Relaxed structures: F-43m InSb(100) on P41212 TeO2(101)

4 cells of InSb(100) on 2 of TeO2(101), with [01-1] along [10-1]; the film is strained by +3.5% and −2.8% in the plane and −0.3% along its normal. The learned potential PET-MAD placed the film on the substrate, for up to three pairs of terminations. DFT then relaxed up to 6 Å on each side of the interface, with the rest of the substrate held and the rest of the film rigid, and the same atoms of each slab alone.

The interface (28 In, 80 O, 28 Sb and 40 Te atoms), relaxed in r2SCAN+rVV10:
176
Lattice="0 8.9761 0 -9.5518 0 0 0 0 56" pbc="T T F"
O -5.684 0.232 7.496
O -0.908 0.232 7.496
Te -4.819 7.467 7.598
Te -0.043 7.467 7.598
O -8.831 5.413 7.739
O -4.055 5.413 7.739
O -5.524 2.971 7.997
O -0.748 2.971 7.997
Te -6.876 1.696 8.326
Te -2.1 1.696 8.326
O -6.179 6.709 8.676
O -1.404 6.709 8.676
O -8.517 8.15 9.085
O -3.741 8.15 9.085
Te -9.382 4.393 9.221
Te -4.606 4.393 9.221
O -7.988 3.124 9.477
O -3.212 3.124 9.477
O -6.44 1.051 10.064
O -1.664 1.051 10.064
O -7.931 5.573 10.368
O -3.155 5.573 10.368
Te -7.28 7.318 10.359
Te -2.504 7.318 10.359
Te -4.866 1.395 11.508
Te -0.091 1.395 11.508
O -5.422 3.183 11.72
O -0.646 3.183 11.72
O -8.893 7.744 11.669
O -4.117 7.744 11.669
O -5.924 5.796 12.227
O -1.148 5.796 12.227
Te -7.055 4.29 12.529
Te -2.279 4.29 12.529
O -6.008 0.507 12.732
O -1.233 0.507 12.732
O -8.396 1.86 13.152
O -3.62 1.86 13.152
Te -9.443 7.053 13.355
Te -4.667 7.053 13.355
O -8.319 5.567 13.642
O -3.543 5.567 13.642
O -6.507 3.693 14.231
O -1.731 3.693 14.231
O -7.82 8.14 14.166
O -3.044 8.14 14.166
Te -7.273 0.957 14.366
Te -2.497 0.957 14.366
Te -4.885 3.952 15.562
Te -0.109 3.952 15.562
O -8.895 1.215 15.697
O -4.119 1.215 15.697
O -5.432 5.744 15.762
O -0.656 5.744 15.762
O -5.931 8.317 16.286
O -1.155 8.317 16.286
Te -7.055 6.831 16.573
Te -2.279 6.831 16.573
O -6.008 3.049 16.776
O -1.233 3.049 16.776
O -8.396 4.401 17.196
O -3.62 4.401 17.196
Te -9.443 0.618 17.399
Te -4.667 0.618 17.399
O -8.319 8.109 17.686
O -3.543 8.109 17.686
O -7.82 1.705 18.209
O -3.044 1.705 18.209
O -6.507 6.234 18.275
O -1.731 6.234 18.275
Te -7.273 3.498 18.41
Te -2.497 3.498 18.41
Te -4.885 6.493 19.606
Te -0.109 6.493 19.606
O -8.895 3.756 19.741
O -4.119 3.756 19.741
O -5.432 8.285 19.806
O -0.656 8.285 19.806
O -5.931 1.882 20.329
O -1.155 1.882 20.329
Te -7.055 0.396 20.617
Te -2.279 0.396 20.617
O -6.008 5.59 20.82
O -1.233 5.59 20.82
O -8.396 6.942 21.239
O -3.62 6.942 21.239
Te -9.436 3.155 21.448
Te -4.66 3.155 21.448
O -8.301 1.683 21.748
O -3.526 1.683 21.748
O -7.832 4.27 22.261
O -3.057 4.271 22.261
O -6.529 8.733 22.316
O -1.753 8.733 22.316
Te -7.244 6.053 22.44
Te -2.469 6.053 22.44
Te -4.908 8.975 23.712
Te -0.131 8.973 23.71
O -8.863 6.391 23.832
O -4.088 6.393 23.833
O -5.518 1.816 23.871
O -0.741 1.815 23.872
O -5.834 4.404 24.334
O -1.057 4.403 24.334
Te -7.004 2.914 24.622
Te -2.227 2.913 24.623
O -1.198 8.047 24.927
O -5.979 8.051 24.928
O -8.449 0.59 25.268
O -3.673 0.587 25.27
Te -9.503 5.798 25.488
Te -4.727 5.797 25.489
O -8.209 4.422 25.79
O -3.433 4.422 25.79
O -6.535 2.517 26.411
O -1.756 2.516 26.412
O -7.988 6.894 26.498
O -3.212 6.892 26.502
Te -7.523 8.73 26.722
Te -2.752 8.729 26.73
In -7.255 4.032 27.712
In -2.477 4.032 27.712
Sb -4.883 8.859 28.795
Sb -0.104 8.86 28.792
Sb -4.819 4.376 29.183
Sb -0.044 4.377 29.185
In -9.238 6.803 30.641
In -4.462 6.801 30.642
In -9.402 1.954 30.666
In -4.626 1.956 30.667
Sb -7.016 2.087 32.224
Sb -2.239 2.087 32.225
Sb -6.88 6.602 32.211
Sb -2.104 6.602 32.211
In -6.992 4.344 33.914
In -2.216 4.344 33.914
In -6.992 8.832 33.914
In -2.216 8.832 33.914
Sb -9.38 4.344 35.476
Sb -4.604 4.344 35.476
Sb -9.38 8.832 35.476
Sb -4.604 8.832 35.476
In -9.38 2.1 37.167
In -4.604 2.1 37.167
In -9.38 6.588 37.167
In -4.604 6.588 37.167
Sb -6.992 2.1 38.729
Sb -2.216 2.1 38.729
Sb -6.992 6.588 38.729
Sb -2.216 6.588 38.729
In -6.992 4.344 40.42
In -2.216 4.344 40.42
In -6.992 8.832 40.42
In -2.216 8.832 40.42
Sb -9.38 4.344 41.982
Sb -4.604 4.344 41.982
Sb -9.38 8.832 41.982
Sb -4.604 8.832 41.982
In -9.38 2.1 43.674
In -4.604 2.1 43.674
In -9.38 6.588 43.674
In -4.604 6.588 43.674
Sb -6.973 2.103 45.214
Sb -2.234 2.104 45.212
Sb -7.01 6.592 45.212
Sb -2.197 6.59 45.214
In -6.995 4.348 46.935
In -2.213 4.347 46.935
In -6.989 8.835 46.935
In -2.219 8.837 46.935
Sb -9.38 0.302 48.554
In -4.597 2.11 48.586
Sb -9.379 3.919 48.564
Sb -4.604 4.79 48.554
In -9.373 6.598 48.586
Sb -4.603 8.407 48.564

The strained slab of F-43m InSb(100) alone (28 In and 28 Sb atoms), relaxed in r2SCAN+rVV10:
56
Lattice="0 8.9761 0 -9.5518 0 0 0 0 33.6" pbc="T T F"
Sb -9.123 4.356 6.9
Sb -5.006 4.356 6.899
In -2.288 4.356 6.863
In -7.064 8.844 6.863
Sb -4.347 8.845 6.9
Sb -0.23 8.844 6.899
In -9.454 2.112 8.684
In -4.678 2.113 8.685
In -9.454 6.601 8.684
In -4.678 6.6 8.684
Sb -7.066 2.108 10.279
Sb -2.291 2.118 10.278
Sb -7.066 6.606 10.278
Sb -2.29 6.597 10.278
In -7.07 4.358 11.974
In -2.294 4.358 11.974
In -7.07 8.846 11.974
In -2.294 8.846 11.974
Sb -9.458 4.358 13.536
Sb -4.682 4.358 13.536
Sb -9.458 8.846 13.536
Sb -4.682 8.846 13.536
In -9.458 2.114 15.227
In -4.682 2.114 15.227
In -9.458 6.602 15.227
In -4.682 6.602 15.227
Sb -7.07 2.114 16.789
Sb -2.294 2.114 16.789
Sb -7.07 6.602 16.789
Sb -2.294 6.602 16.789
In -7.07 4.358 18.481
In -2.294 4.358 18.481
In -7.07 8.846 18.481
In -2.294 8.846 18.481
Sb -9.458 4.358 20.042
Sb -4.682 4.358 20.042
Sb -9.458 8.846 20.042
Sb -4.682 8.846 20.042
In -9.458 2.114 21.734
In -4.682 2.114 21.734
In -9.458 6.602 21.734
In -4.682 6.602 21.734
Sb -7.051 2.116 23.274
Sb -2.312 2.117 23.273
Sb -7.088 6.605 23.273
Sb -2.275 6.604 23.274
In -7.073 4.362 24.995
In -2.291 4.36 24.995
In -7.067 8.848 24.995
In -2.297 8.85 24.995
Sb -9.458 0.315 26.614
In -4.675 2.124 26.646
Sb -9.457 3.933 26.624
Sb -4.682 4.803 26.614
In -9.451 6.612 26.646
Sb -4.681 8.421 26.624

The interface (28 In, 80 O, 28 Sb and 40 Te atoms), relaxed in r2SCAN+rVV10:
176
Lattice="0 8.9761 0 -9.5518 0 0 0 0 57.6" pbc="T T F"
O -5.684 0.232 7.096
O -0.908 0.232 7.096
Te -4.819 7.467 7.197
Te -0.043 7.467 7.197
O -8.831 5.413 7.339
O -4.055 5.413 7.339
O -5.524 2.971 7.597
O -0.748 2.971 7.597
Te -6.876 1.696 7.926
Te -2.1 1.696 7.926
O -6.179 6.709 8.276
O -1.404 6.709 8.276
O -8.517 8.15 8.685
O -3.741 8.15 8.685
Te -9.382 4.393 8.821
Te -4.606 4.393 8.821
O -7.988 3.124 9.076
O -3.212 3.124 9.076
O -6.44 1.051 9.664
O -1.664 1.051 9.664
O -7.931 5.573 9.968
O -3.155 5.573 9.968
Te -7.28 7.318 9.959
Te -2.504 7.318 9.959
Te -4.866 1.395 11.108
Te -0.091 1.395 11.108
O -5.422 3.183 11.32
O -0.646 3.183 11.32
O -8.893 7.744 11.269
O -4.117 7.744 11.269
O -5.924 5.796 11.827
O -1.148 5.796 11.827
Te -7.055 4.29 12.129
Te -2.279 4.29 12.129
O -6.008 0.507 12.332
O -1.233 0.507 12.332
O -8.396 1.86 12.752
O -3.62 1.86 12.752
Te -9.443 7.053 12.955
Te -4.667 7.053 12.955
O -8.319 5.567 13.242
O -3.543 5.567 13.242
O -6.507 3.693 13.831
O -1.731 3.693 13.831
O -7.82 8.14 13.765
O -3.044 8.14 13.765
Te -7.273 0.957 13.966
Te -2.497 0.957 13.966
Te -4.885 3.952 15.162
Te -0.109 3.952 15.162
O -8.895 1.215 15.297
O -4.119 1.215 15.297
O -5.432 5.744 15.362
O -0.656 5.744 15.362
O -5.931 8.317 15.886
O -1.155 8.317 15.886
Te -7.055 6.831 16.173
Te -2.279 6.831 16.173
O -6.008 3.049 16.376
O -1.233 3.049 16.376
O -8.396 4.401 16.796
O -3.62 4.401 16.796
Te -9.443 0.618 16.999
Te -4.667 0.618 16.999
O -8.319 8.109 17.286
O -3.543 8.109 17.286
O -7.82 1.705 17.809
O -3.044 1.705 17.809
O -6.507 6.234 17.875
O -1.731 6.234 17.875
Te -7.273 3.498 18.01
Te -2.497 3.498 18.01
Te -4.885 6.493 19.206
Te -0.109 6.493 19.206
O -8.895 3.756 19.341
O -4.119 3.756 19.341
O -5.432 8.285 19.406
O -0.656 8.285 19.406
O -5.931 1.882 19.929
O -1.155 1.882 19.929
Te -7.055 0.396 20.216
Te -2.279 0.396 20.216
O -6.008 5.59 20.42
O -1.233 5.59 20.42
O -8.396 6.942 20.839
O -3.62 6.942 20.839
Te -9.449 3.166 21.045
Te -4.649 3.183 21.064
O -3.526 1.682 21.333
O -8.355 1.655 21.364
O -7.81 4.227 21.832
O -2.994 4.229 21.827
O -6.574 8.735 21.922
O -1.715 8.775 21.933
Te -7.28 6.026 22.064
Te -2.476 6.027 22.052
Te -4.85 0.094 23.119
Te -0.105 0.092 23.269
O -5.476 1.872 23.3
O -0.697 1.899 23.439
O -8.975 6.198 23.403
O -4.025 6.235 23.415
O -5.952 4.48 23.929
Te -7.022 2.981 24.273
O -1.233 4.427 24.312
Te -2.258 2.829 24.376
O -3.495 0.648 24.547
O -5.8 8.156 24.478
O -1.181 8.252 24.61
O -8.229 0.549 24.791
Te -4.692 5.917 25.149
Te -9.341 5.646 25.179
O -8.259 4.152 25.487
O -7.602 6.725 25.707
O -3.795 4.215 25.753
O -6.214 2.419 25.925
O -3.18 6.989 25.945
O -1.759 2.031 25.989
Te -7.243 8.542 26.1
Te -2.534 8.871 26.061
Sb -5.116 3.517 27.219
Sb -0.05 8.481 27.771
In -4.999 6.832 28.413
In -4.396 0.917 28.517
In -9.437 1.501 29.677
In -0.017 6.484 29.727
Sb -6.782 1.734 30.485
Sb -2.689 6.191 30.469
Sb -2.493 1.828 30.602
Sb -6.974 6.104 30.618
In -7.145 8.444 32.23
In -2.374 8.452 32.222
In -7.136 3.878 32.308
In -2.389 4.064 32.307
Sb -9.537 3.963 33.835
Sb -4.761 3.963 33.835
Sb -9.537 8.451 33.835
Sb -4.761 8.451 33.835
In -9.537 1.719 35.526
In -4.761 1.719 35.526
In -9.537 6.207 35.526
In -4.761 6.207 35.526
Sb -7.149 1.719 37.088
Sb -2.373 1.719 37.088
Sb -7.149 6.207 37.088
Sb -2.373 6.207 37.088
In -7.149 3.962 38.779
In -2.373 3.962 38.779
In -7.149 8.45 38.779
In -2.373 8.45 38.779
Sb -9.537 3.963 40.341
Sb -4.761 3.963 40.341
Sb -9.537 8.451 40.341
Sb -4.761 8.451 40.341
In -9.537 1.719 42.033
In -4.761 1.719 42.033
In -9.537 6.207 42.033
In -4.761 6.207 42.033
Sb -7.149 1.719 43.595
Sb -2.373 1.719 43.595
Sb -7.149 6.207 43.595
Sb -2.373 6.207 43.595
In -2.375 3.935 45.288
In -7.147 3.987 45.265
In -7.151 8.423 45.288
In -2.372 8.475 45.265
Sb -9.52 4.02 46.859
Sb -4.777 4.025 46.862
Sb -4.744 8.508 46.859
Sb -0.001 8.514 46.862
In -8.916 1.79 48.436
In -5.397 1.788 48.422
In -4.14 6.278 48.436
In -0.621 6.277 48.422
Sb -7.151 1.409 50.49
Sb -2.375 5.897 50.49

The strained slab of F-43m InSb(100) alone (28 In and 28 Sb atoms), relaxed in r2SCAN+rVV10:
56
Lattice="0 8.9761 0 -9.5518 0 0 0 0 38.4" pbc="T T F"
Sb -0.839 8.561 7.835
Sb -6.046 0.862 8.348
In -3.459 8.937 8.99
In -4.763 3.468 9.526
In -0.072 1.322 9.867
In -0.132 6.757 9.933
Sb -7.007 6.17 10.559
Sb -2.752 6.25 10.739
Sb -7.052 1.598 10.942
Sb -2.507 1.87 11.105
In -7.175 4.143 12.52
In -7.168 8.199 12.546
In -2.388 8.394 12.593
In -2.415 4.215 12.682
Sb -4.787 3.886 14.153
Sb -0.011 3.886 14.153
Sb -4.787 8.374 14.153
Sb -0.011 8.374 14.153
In -4.787 1.642 15.844
In -0.011 1.642 15.844
In -4.787 6.13 15.844
In -0.011 6.13 15.844
Sb -7.175 1.642 17.406
Sb -2.399 1.642 17.406
Sb -7.175 6.13 17.406
Sb -2.399 6.13 17.406
In -7.175 3.886 19.097
In -2.399 3.886 19.097
In -7.175 8.374 19.097
In -2.399 8.374 19.097
Sb -4.787 3.886 20.659
Sb -0.011 3.886 20.659
Sb -4.787 8.374 20.659
Sb -0.011 8.374 20.659
In -4.787 1.642 22.351
In -0.011 1.642 22.351
In -4.787 6.13 22.351
In -0.011 6.13 22.351
Sb -7.175 1.642 23.912
Sb -2.399 1.642 23.912
Sb -7.175 6.13 23.912
Sb -2.399 6.13 23.912
In -7.173 3.91 25.583
In -2.401 3.858 25.606
In -7.177 8.346 25.606
In -2.397 8.398 25.583
Sb -9.546 3.943 27.177
Sb -4.803 3.949 27.18
Sb -4.77 8.431 27.177
Sb -0.027 8.437 27.18
In -5.423 1.712 28.74
In -0.647 6.2 28.74
In -8.942 1.713 28.754
In -4.166 6.201 28.754
Sb -7.176 1.332 30.808
Sb -2.401 5.82 30.808
